Relaxed structures from a DFT study of Co on Si's site in SiC (P63mc)

They can include metastable forms and reference structures, such as a clean host or a free molecule. Learned potentials proposed many of the starting structures, and made any amorphous part.

A periodic cell (C200CoSi199, net moment 1 μB), relaxed in r2SCAN:
400
Lattice="15.3894 0 0 -7.6947 13.3276 0 0 0 20.1543" pbc="T T T"
Si 6.155 0 0
Si 9.233 0 0
Si 7.694 2.666 -0.001
Si 6.155 5.332 -0.001
Si 9.233 5.332 -0.001
Si -4.618 7.997 -0.001
Si 4.617 7.997 -0.001
Si 7.694 7.997 -0.001
Si -6.156 10.662 -0.001
Si -3.079 10.662 0
Si -0.001 10.663 0
Si 3.077 10.662 -0.001
Si 6.155 10.662 -0.001
C 3.077 -0.001 1.886
C 6.155 0 1.889
C 9.233 0 1.889
C 12.311 -0.001 1.886
C -1.54 2.665 1.882
C 1.539 2.666 1.882
C 4.617 2.667 1.886
C 7.694 2.666 1.889
C 10.771 2.667 1.886
C -0.001 5.332 1.882
C 3.079 5.332 1.884
C 6.155 5.332 1.889
C 9.233 5.332 1.889
C 12.309 5.333 1.884
C -4.618 7.997 1.889
C -1.541 7.998 1.886
C 1.539 7.997 1.886
C 4.617 7.997 1.889
C 7.694 7.997 1.889
C -6.156 10.662 1.889
C -3.079 10.663 1.889
C -0.001 10.662 1.889
C 3.077 10.662 1.889
C 6.155 10.662 1.889
C 7.694 13.326 1.884
Si -0.001 1.775 2.509
Si 3.078 1.777 2.513
Si 6.155 1.778 2.519
Si 9.233 1.778 2.519
Si 12.31 1.777 2.512
Si -1.542 4.444 2.509
Si 1.54 4.444 2.509
Si 4.616 4.443 2.518
Si 7.694 4.443 2.519
Si 10.772 4.443 2.517
Si -3.079 7.108 2.517
Si -0.001 7.11 2.512
Si 3.077 7.108 2.518
Si 6.155 7.109 2.519
Si 9.233 7.109 2.519
Si -4.618 9.774 2.519
Si -1.54 9.774 2.519
Si 1.538 9.774 2.519
Si 4.616 9.774 2.519
Si 7.694 9.774 2.519
Si -6.157 12.439 2.517
Si -3.079 12.44 2.519
Si -0.001 12.44 2.52
Si 3.077 12.44 2.519
Si 6.155 12.439 2.517
C -0.001 1.774 4.4
C 3.078 1.777 4.406
C 6.154 1.778 4.416
C 9.234 1.778 4.416
C 12.309 1.776 4.405
C -1.542 4.444 4.4
C 1.541 4.444 4.401
C 4.616 4.443 4.414
C 7.694 4.443 4.415
C 10.772 4.443 4.414
C -3.079 7.108 4.414
C -0.001 7.11 4.406
C 3.077 7.108 4.414
C 6.155 7.108 4.415
C 9.233 7.108 4.415
C -4.618 9.774 4.415
C -1.54 9.773 4.416
C 1.538 9.773 4.416
C 4.616 9.774 4.415
C 7.694 9.774 4.415
C -6.157 12.44 4.414
C -3.079 12.44 4.416
C -0.001 12.44 4.416
C 3.078 12.44 4.416
C 6.156 12.44 4.414
Si -0.001 0.002 5.035
Si 3.075 0.003 5.035
Si 6.154 0.001 5.039
Si 9.234 0.001 5.039
Si 12.313 0.003 5.035
Si -1.532 2.67 5.017
Si 1.53 2.67 5.018
Si 4.612 2.666 5.035
Si 7.694 2.666 5.037
Si 10.776 2.666 5.035
Si -3.077 5.331 5.035
Si -0.001 5.322 5.018
Si 3.076 5.331 5.035
Si 6.155 5.331 5.038
Si 9.233 5.331 5.038
Si -4.617 7.997 5.038
Si -1.538 7.994 5.035
Si 1.537 7.993 5.035
Si 4.616 7.997 5.038
Si 7.694 7.997 5.038
Si -6.156 10.663 5.038
Si -3.079 10.662 5.037
Si -0.001 10.662 5.039
Si 3.078 10.662 5.037
Si 6.155 10.663 5.038
C 3.075 0.006 6.927
C 6.154 0.001 6.928
C 9.234 0.001 6.928
C 12.313 0.006 6.926
C 1.544 2.662 6.892
C 4.61 2.666 6.927
C 7.694 2.665 6.927
C 10.778 2.666 6.926
C 13.843 2.662 6.89
C -0.001 5.339 6.892
C 3.081 5.333 6.927
C 6.155 5.332 6.928
C 9.233 5.332 6.928
C 12.307 5.334 6.927
C -4.618 7.997 6.928
C -1.536 7.992 6.927
C 1.535 7.992 6.927
C 4.617 7.997 6.928
C 7.694 7.997 6.928
C -6.157 10.662 6.928
C -3.078 10.663 6.927
C -0.001 10.661 6.928
C 3.077 10.663 6.927
C 6.156 10.662 6.928
C 7.694 13.324 6.927
Si 1.523 0.891 7.569
Si 4.614 0.89 7.561
Si 7.694 0.888 7.559
Si 10.774 0.89 7.56
Si 13.865 0.891 7.568
Co -0.001 3.554 7.578
Si 3.068 3.566 7.569
Si 6.153 3.557 7.561
Si 9.235 3.557 7.561
Si 12.32 3.566 7.568
Si -1.546 6.206 7.568
Si 1.544 6.206 7.569
Si 4.618 6.221 7.56
Si 7.694 6.22 7.559
Si 10.77 6.221 7.559
Si -3.08 8.882 7.561
Si -0.001 8.883 7.561
Si 3.079 8.882 7.561
Si 6.155 8.885 7.559
Si 9.233 8.885 7.559
Si 7.694 11.549 7.559
Si -4.621 11.551 7.561
Si -1.539 11.551 7.559
Si 1.538 11.551 7.559
Si 4.62 11.551 7.561
C 1.538 0.89 9.459
C 4.616 0.889 9.455
C 7.694 0.889 9.454
C 10.773 0.889 9.455
C 13.851 0.89 9.458
C 0.001 3.555 9.529
C 3.076 3.555 9.459
C 6.155 3.555 9.455
C 9.234 3.555 9.455
C 12.313 3.555 9.458
C -1.539 6.219 9.459
C 1.538 6.219 9.459
C 4.616 6.22 9.455
C 7.694 6.22 9.454
C 10.773 6.22 9.455
C -3.078 8.885 9.455
C 0 8.885 9.455
C 3.077 8.885 9.455
C 6.155 8.886 9.454
C 9.233 8.886 9.454
C -4.618 11.551 9.455
C -1.539 11.551 9.454
C 1.538 11.551 9.454
C 4.617 11.552 9.455
C 7.694 11.552 9.455
Si 0 0.002 10.082
Si 3.076 0.002 10.079
Si 6.155 0.001 10.078
Si 9.234 0.001 10.078
Si 12.312 0.002 10.079
Si -1.531 2.671 10.086
Si 1.531 2.67 10.087
Si 4.615 2.666 10.079
Si 7.694 2.666 10.077
Si 10.774 2.666 10.079
Si -3.077 5.331 10.082
Si 0 5.323 10.087
Si 3.076 5.331 10.082
Si 6.155 5.332 10.078
Si 9.234 5.332 10.078
Si -4.617 7.997 10.078
Si -1.539 7.995 10.079
Si 1.538 7.996 10.079
Si 4.616 7.997 10.078
Si 7.694 7.997 10.078
Si -6.157 10.663 10.078
Si -3.078 10.663 10.077
Si 0 10.662 10.078
Si 3.077 10.663 10.077
Si 6.156 10.663 10.078
C 0 0 11.97
C 3.078 0 11.968
C 6.155 0 11.967
C 9.233 0 11.967
C 12.31 0 11.968
C 1.545 2.662 11.98
C 4.617 2.666 11.968
C 7.694 2.666 11.966
C 10.772 2.666 11.968
C 13.844 2.662 11.98
C -3.078 5.332 11.97
C 0 5.339 11.98
C 3.078 5.332 11.97
C 6.155 5.331 11.967
C 9.233 5.331 11.967
C -4.617 7.997 11.967
C -1.539 7.998 11.968
C 1.539 7.998 11.968
C 4.616 7.997 11.967
C 7.694 7.997 11.967
C -6.156 10.663 11.967
C -3.078 10.663 11.966
C 0 10.663 11.967
C 3.077 10.663 11.966
C 6.155 10.663 11.967
Si 0 1.779 12.601
Si 3.08 1.776 12.603
Si 6.156 1.778 12.597
Si 9.233 1.778 12.597
Si 12.309 1.776 12.603
Si -1.538 4.442 12.601
Si 1.537 4.442 12.601
Si 4.616 4.443 12.598
Si 7.694 4.443 12.597
Si 10.772 4.443 12.598
Si -3.078 7.109 12.598
Si 0 7.111 12.603
Si 3.077 7.109 12.598
Si 6.155 7.108 12.597
Si 9.233 7.108 12.597
Si -4.617 9.774 12.597
Si -1.54 9.774 12.597
Si 1.539 9.774 12.597
Si 4.616 9.774 12.597
Si 7.694 9.774 12.597
Si -6.156 12.44 12.598
Si -3.078 12.439 12.597
Si 0 12.44 12.597
Si 3.077 12.439 12.597
Si 6.155 12.44 12.598
C 0 1.777 14.496
C 3.08 1.776 14.497
C 6.156 1.777 14.493
C 9.233 1.777 14.493
C 12.309 1.776 14.497
C -1.54 4.443 14.496
C 1.539 4.443 14.496
C 4.617 4.443 14.494
C 7.694 4.443 14.493
C 10.772 4.443 14.494
C -3.078 7.109 14.494
C 0 7.112 14.497
C 3.077 7.109 14.494
C 6.155 7.109 14.493
C 9.233 7.109 14.493
C -4.617 9.774 14.493
C -1.54 9.775 14.493
C 1.539 9.775 14.493
C 4.616 9.774 14.493
C 7.694 9.774 14.493
C -6.156 12.439 14.494
C -3.078 12.439 14.493
C 0 12.44 14.493
C 3.077 12.439 14.493
C 6.155 12.439 14.494
Si 0 0 15.116
Si 3.078 0 15.117
Si 6.156 0 15.116
Si 9.233 0 15.115
Si 12.31 0 15.117
Si -1.54 2.666 15.116
Si 1.539 2.665 15.116
Si 4.617 2.666 15.117
Si 7.694 2.666 15.116
Si 10.771 2.666 15.117
Si -3.078 5.332 15.116
Si 0 5.332 15.116
Si 3.078 5.332 15.116
Si 6.155 5.331 15.116
Si 9.233 5.331 15.115
Si -4.617 7.997 15.116
Si -1.54 7.998 15.117
Si 1.539 7.998 15.117
Si 4.616 7.997 15.116
Si 7.694 7.997 15.115
Si -6.156 10.663 15.116
Si -3.078 10.663 15.116
Si 0 10.663 15.116
Si 3.077 10.663 15.116
Si 6.155 10.663 15.115
C -0.001 0 17.005
C 3.078 0 17.006
C 6.155 0 17.005
C 9.233 0 17.005
C 12.311 0 17.006
C -1.54 2.666 17.005
C 1.539 2.666 17.005
C 4.617 2.666 17.006
C 7.694 2.666 17.005
C 10.771 2.666 17.006
C -3.079 5.332 17.005
C -0.001 5.332 17.005
C 3.078 5.332 17.005
C 6.156 5.332 17.005
C 9.233 5.332 17.005
C -4.618 7.997 17.005
C -1.54 7.998 17.006
C 1.539 7.998 17.006
C 4.617 7.997 17.005
C 7.694 7.997 17.005
C -6.156 10.662 17.005
C -3.078 10.663 17.005
C -0.001 10.663 17.005
C 3.077 10.663 17.005
C 6.155 10.662 17.005
Si 1.539 0.888 17.634
Si 4.617 0.889 17.635
Si 7.694 0.889 17.635
Si 10.772 0.889 17.635
Si 13.85 0.888 17.634
Si -0.001 3.554 17.633
Si 3.078 3.555 17.634
Si 6.156 3.555 17.635
Si 9.233 3.555 17.635
Si 12.31 3.555 17.634
Si -1.54 6.22 17.634
Si 1.539 6.22 17.634
Si 4.617 6.22 17.635
Si 7.694 6.22 17.635
Si 10.771 6.22 17.635
Si -3.079 8.886 17.635
Si -0.001 8.886 17.635
Si 3.078 8.886 17.635
Si 6.155 8.885 17.635
Si 9.233 8.885 17.635
Si -4.617 11.55 17.635
Si -1.54 11.551 17.635
Si 1.538 11.551 17.635
Si 4.616 11.55 17.635
Si 7.694 11.55 17.635
C 1.538 0.888 19.529
C 4.616 0.889 19.531
C 7.694 0.889 19.531
C 10.772 0.889 19.531
C 13.85 0.888 19.529
C -0.001 3.554 19.528
C 3.078 3.555 19.529
C 6.156 3.555 19.531
C 9.232 3.555 19.53
C 12.31 3.555 19.529
C -1.54 6.221 19.529
C 1.539 6.22 19.529
C 4.617 6.221 19.53
C 7.694 6.22 19.531
C 10.771 6.221 19.53
C -3.079 8.886 19.531
C -0.001 8.886 19.531
C 3.078 8.886 19.531
C 6.155 8.885 19.531
C 9.233 8.885 19.531
C 7.694 11.55 19.53
C -4.617 11.55 19.531
C -1.54 11.551 19.531
C 1.538 11.551 19.531
C 4.616 11.55 19.53
Si -1.54 2.666 20.149
Si 1.539 2.666 20.149
Si -0.001 5.332 20.149
Si -0.001 -0.001 20.151
Si 3.077 0 20.152
Si 12.311 0 20.152
Si 4.617 2.666 20.152
Si 10.771 2.666 20.152
Si -3.08 5.332 20.151
Si 3.078 5.332 20.151
Si -1.54 7.997 20.152
Si 1.539 7.997 20.152

A periodic cell (C200CoSi199, charge -1, net moment 4 μB), relaxed in r2SCAN:
400
Lattice="15.3894 0 0 -7.6947 13.3276 0 0 0 20.1543" pbc="T T T"
Si -0.001 0.001 0.002
Si 3.077 0 0
Si 6.155 0 0
Si 9.233 0 0
Si 12.311 0 -0.001
Si -1.539 2.666 0.002
Si 1.538 2.666 0.002
Si 4.616 2.666 0
Si 7.694 2.666 0
Si 10.771 2.667 -0.001
Si -3.079 5.331 0.001
Si 0 5.331 0.002
Si 3.077 5.331 0.002
Si 6.155 5.332 0.001
Si 9.233 5.332 0.001
Si -4.618 7.997 0.001
Si -1.541 7.997 -0.001
Si 1.539 7.997 -0.001
Si 4.616 7.997 0.001
Si 7.694 7.997 0.001
Si -6.157 10.663 0.001
Si -3.079 10.662 0
Si 0 10.662 0
Si 3.078 10.662 0
Si 6.155 10.663 0.001
C -0.001 0.001 1.889
C 3.077 -0.001 1.887
C 6.155 0 1.888
C 9.233 0 1.887
C 1.539 2.666 1.888
C 4.617 2.666 1.887
C 7.694 2.666 1.888
C 10.769 2.667 1.884
C 13.849 2.666 1.887
C -3.08 5.332 1.887
C -0.001 5.332 1.887
C 3.077 5.331 1.889
C 6.155 5.332 1.889
C 9.232 5.332 1.889
C -4.618 7.997 1.889
C -1.542 7.999 1.884
C 1.54 7.998 1.884
C 4.616 7.997 1.889
C 7.694 7.997 1.889
C -6.157 10.663 1.889
C -3.079 10.663 1.888
C -0.001 10.663 1.887
C 3.077 10.662 1.888
C 6.155 10.663 1.889
C 4.616 13.326 1.884
Si -0.001 1.779 2.526
Si 3.078 1.777 2.521
Si 6.155 1.778 2.52
Si 9.233 1.778 2.52
Si 12.307 1.776 2.516
Si -1.54 4.443 2.523
Si 1.537 4.442 2.526
Si 4.615 4.443 2.522
Si 7.694 4.443 2.521
Si 10.772 4.443 2.521
Si -3.078 7.108 2.521
Si -0.001 7.112 2.516
Si 3.076 7.108 2.521
Si 6.154 7.108 2.521
Si 9.233 7.109 2.521
Si -4.618 9.774 2.521
Si -1.54 9.774 2.52
Si 1.538 9.774 2.52
Si 4.616 9.774 2.521
Si 7.694 9.775 2.521
Si -6.157 12.441 2.522
Si -3.079 12.44 2.52
Si -0.001 12.44 2.52
Si 3.078 12.44 2.52
Si 6.155 12.441 2.521
C -0.001 1.779 4.416
C 3.082 1.775 4.407
C 6.156 1.777 4.414
C 9.231 1.777 4.413
C 12.301 1.773 4.398
C -1.542 4.444 4.41
C 1.537 4.443 4.416
C 4.616 4.442 4.416
C 7.693 4.443 4.415
C 10.771 4.443 4.414
C -3.079 7.109 4.414
C -0.002 7.119 4.398
C 3.076 7.108 4.415
C 6.155 7.108 4.416
C 9.232 7.109 4.415
C -4.618 9.775 4.415
C -1.54 9.776 4.413
C 1.539 9.775 4.413
C 4.616 9.774 4.415
C 7.694 9.774 4.416
C -6.156 12.44 4.416
C -3.078 12.439 4.414
C 0 12.439 4.414
C 3.076 12.438 4.413
C 6.155 12.441 4.415
Si -0.001 0.007 5.044
Si 3.078 0.002 5.042
Si 6.155 0 5.038
Si 9.233 0.001 5.038
Si 12.31 0.004 5.039
Si 4.615 2.664 5.042
Si 7.694 2.665 5.039
Si 10.772 2.664 5.039
Si 13.843 2.665 5.044
Si -3.075 5.33 5.042
Si -0.003 5.338 5.044
Si 3.072 5.328 5.044
Si 6.153 5.33 5.04
Si 9.234 5.331 5.04
Si -4.616 7.997 5.04
Si -1.538 7.998 5.039
Si 1.535 7.996 5.039
Si 4.614 7.996 5.04
Si 7.694 7.997 5.039
Si -6.156 10.665 5.04
Si -3.078 10.663 5.039
Si -0.001 10.662 5.038
Si 3.076 10.663 5.039
Si 6.155 10.665 5.04
Si 1.538 2.666 5.057
C 0 0.001 6.929
C 6.158 -0.001 6.927
C 9.233 0 6.927
C 1.625 2.616 6.909
C 13.765 2.63 6.889
C 4.635 2.666 6.929
C 7.695 2.666 6.928
C 10.755 2.668 6.927
C 3.077 5.33 6.929
C 6.155 5.332 6.929
C 9.231 5.333 6.928
C 12.307 5.334 6.928
C -0.012 5.423 6.889
C -1.55 8.011 6.927
C 1.544 8.005 6.927
C 4.617 7.997 6.928
C 7.693 7.997 6.928
C 10.769 7.998 6.928
C -6.157 10.662 6.929
C -3.078 10.662 6.928
C 0 10.663 6.927
C 3.078 10.662 6.927
C 6.155 10.662 6.928
C -4.608 13.312 6.929
C 4.612 13.319 6.927
Si 1.546 0.893 7.557
Si 4.617 0.888 7.556
Si 7.695 0.889 7.556
Si 10.773 0.891 7.555
Si 13.85 0.905 7.552
Si 3.078 3.546 7.557
Si 12.312 3.549 7.554
Co 0.002 3.553 7.557
Si 6.159 3.553 7.558
Si 9.23 3.554 7.557
Si -1.534 6.221 7.554
Si 1.525 6.212 7.552
Si 4.611 6.217 7.557
Si 7.693 6.22 7.558
Si 10.774 6.219 7.557
Si -3.08 8.888 7.557
Si -0.002 8.883 7.555
Si 3.077 8.886 7.557
Si 6.154 8.886 7.557
Si 9.232 8.886 7.558
Si -4.614 11.548 7.558
Si -1.539 11.55 7.556
Si 1.539 11.551 7.556
Si 4.616 11.551 7.557
Si 7.694 11.557 7.557
C 1.544 0.885 9.457
C 4.619 0.888 9.455
C 7.695 0.888 9.454
C 10.773 0.889 9.453
C 13.85 0.888 9.453
C 0.009 3.549 9.549
C 3.083 3.552 9.457
C 6.159 3.554 9.455
C 9.234 3.554 9.455
C 12.313 3.552 9.455
C -1.537 6.219 9.455
C 1.539 6.22 9.453
C 4.617 6.219 9.454
C 7.695 6.22 9.454
C 10.773 6.219 9.454
C -3.078 8.885 9.455
C 0 8.885 9.453
C 3.078 8.886 9.454
C 6.156 8.885 9.454
C 9.233 8.885 9.454
C -4.615 11.548 9.455
C -1.538 11.55 9.454
C 1.539 11.551 9.453
C 4.617 11.55 9.454
C 7.695 11.551 9.454
Si 0.001 0.005 10.072
Si 3.077 0.001 10.076
Si 6.156 0 10.075
Si 9.236 0.001 10.074
Si 12.315 0.003 10.073
Si -1.525 2.668 10.075
Si 1.535 2.668 10.081
Si 4.616 2.666 10.076
Si 7.696 2.666 10.076
Si 10.778 2.667 10.074
Si -3.072 5.328 10.071
Si 0.005 5.318 10.075
Si 3.074 5.327 10.072
Si 6.155 5.331 10.075
Si 9.235 5.331 10.075
Si -4.616 7.995 10.075
Si -1.538 7.991 10.074
Si 1.538 7.992 10.073
Si 4.616 7.996 10.075
Si 7.695 7.997 10.075
Si -6.156 10.663 10.075
Si -3.078 10.661 10.076
Si 0 10.66 10.074
Si 3.079 10.662 10.075
Si 6.156 10.664 10.075
C 0 0 11.967
C 6.157 -0.001 11.967
C 9.234 0 11.966
C 12.311 0 11.967
C 1.549 2.66 11.981
C 4.62 2.664 11.969
C 7.695 2.665 11.967
C 10.772 2.665 11.968
C 13.843 2.661 11.979
C -3.077 5.331 11.966
C 0.001 5.34 11.979
C 3.078 5.331 11.967
C 6.156 5.331 11.967
C 9.234 5.331 11.967
C -4.617 7.996 11.967
C -1.539 7.998 11.968
C 1.539 7.998 11.967
C 4.617 7.996 11.966
C 7.695 7.997 11.967
C -6.156 10.662 11.967
C -3.077 10.662 11.967
C 0 10.662 11.966
C 3.078 10.662 11.966
C 6.156 10.662 11.966
C -4.614 13.326 11.969
Si 0.001 1.779 12.596
Si 3.081 1.775 12.602
Si 6.156 1.777 12.596
Si 9.235 1.777 12.595
Si 12.311 1.777 12.6
Si -1.536 4.441 12.595
Si 1.537 4.441 12.596
Si 4.615 4.442 12.595
Si 7.695 4.442 12.595
Si 10.775 4.442 12.594
Si -3.076 7.107 12.594
Si 0 7.109 12.6
Si 3.077 7.107 12.594
Si 6.155 7.108 12.595
Si 9.234 7.108 12.595
Si -4.617 9.773 12.595
Si -1.539 9.773 12.595
Si 1.539 9.773 12.595
Si 4.617 9.774 12.595
Si 7.695 9.774 12.595
Si -6.156 12.441 12.595
Si -3.077 12.439 12.596
Si 0.001 12.439 12.595
Si 3.079 12.439 12.595
Si 6.156 12.441 12.594
C 0 1.776 14.496
C 3.081 1.775 14.498
C 6.157 1.777 14.493
C 9.233 1.777 14.493
C 12.309 1.775 14.497
C -1.539 4.443 14.495
C 1.54 4.443 14.496
C 4.617 4.442 14.493
C 7.695 4.443 14.492
C 10.773 4.442 14.493
C -3.078 7.108 14.493
C 0 7.111 14.497
C 3.078 7.108 14.493
C 6.156 7.108 14.492
C 9.234 7.108 14.492
C -4.617 9.774 14.492
C -1.539 9.774 14.493
C 1.539 9.774 14.492
C 4.617 9.774 14.492
C 7.695 9.774 14.492
C -6.155 12.439 14.493
C -3.077 12.439 14.493
C 0 12.439 14.492
C 3.078 12.439 14.492
C 6.156 12.439 14.493
Si 0 0.001 15.115
Si 3.079 0 15.116
Si 6.156 0 15.115
Si 9.234 0 15.114
Si 12.311 0 15.116
Si -1.539 2.665 15.115
Si 1.54 2.665 15.115
Si 4.618 2.665 15.116
Si 7.695 2.665 15.115
Si 10.772 2.665 15.116
Si -3.077 5.331 15.115
Si 0 5.332 15.115
Si 3.077 5.331 15.115
Si 6.155 5.331 15.114
Si 9.234 5.331 15.114
Si -4.616 7.996 15.114
Si -1.539 7.997 15.116
Si 1.539 7.997 15.116
Si 4.616 7.996 15.114
Si 7.695 7.997 15.114
Si -6.156 10.663 15.114
Si -3.078 10.662 15.115
Si 0 10.662 15.114
Si 3.078 10.662 15.114
Si 6.156 10.663 15.114
C 0 0 17.005
C 3.078 -0.001 17.006
C 6.156 0 17.005
C 9.233 0 17.004
C 12.311 -0.001 17.005
C -1.539 2.666 17.005
C 1.539 2.665 17.006
C 4.617 2.666 17.006
C 7.694 2.666 17.004
C 10.772 2.666 17.005
C -3.079 5.332 17.005
C 0 5.331 17.005
C 3.078 5.331 17.005
C 6.156 5.331 17.005
C 9.233 5.332 17.004
C -4.618 7.997 17.004
C -1.54 7.997 17.005
C 1.539 7.997 17.005
C 4.617 7.997 17.004
C 7.694 7.997 17.004
C -6.156 10.662 17.005
C -3.078 10.662 17.004
C 0 10.662 17.004
C 3.078 10.662 17.004
C 6.156 10.662 17.004
Si 1.539 0.889 17.636
Si 4.617 0.889 17.636
Si 7.695 0.889 17.635
Si 10.772 0.889 17.635
Si 13.85 0.889 17.636
Si 0 3.554 17.636
Si 3.077 3.554 17.636
Si 6.156 3.555 17.636
Si 9.233 3.555 17.635
Si 12.312 3.554 17.635
Si -1.539 6.22 17.635
Si 1.539 6.219 17.636
Si 4.616 6.22 17.636
Si 7.694 6.22 17.635
Si 10.772 6.22 17.635
Si -3.079 8.885 17.635
Si 0 8.885 17.635
Si 3.078 8.885 17.635
Si 6.155 8.885 17.635
Si 9.233 8.885 17.635
Si -4.617 11.55 17.636
Si -1.539 11.551 17.635
Si 1.539 11.551 17.635
Si 4.617 11.55 17.635
Si 7.694 11.551 17.636
C 1.538 0.889 19.531
C 4.616 0.889 19.531
C 7.694 0.889 19.53
C 10.772 0.889 19.53
C 13.85 0.889 19.53
C 0 3.554 19.53
C 3.077 3.554 19.531
C 6.156 3.555 19.53
C 9.232 3.555 19.529
C 12.311 3.555 19.53
C -1.54 6.22 19.53
C 1.539 6.22 19.53
C 4.616 6.22 19.531
C 7.694 6.22 19.531
C 10.771 6.22 19.53
C -3.08 8.886 19.529
C -0.001 8.886 19.53
C 3.078 8.886 19.529
C 6.155 8.885 19.531
C 9.233 8.886 19.531
C 4.617 11.55 19.529
C -4.618 11.55 19.53
C -1.54 11.551 19.53
C 1.539 11.551 19.53
C 7.694 11.551 19.531
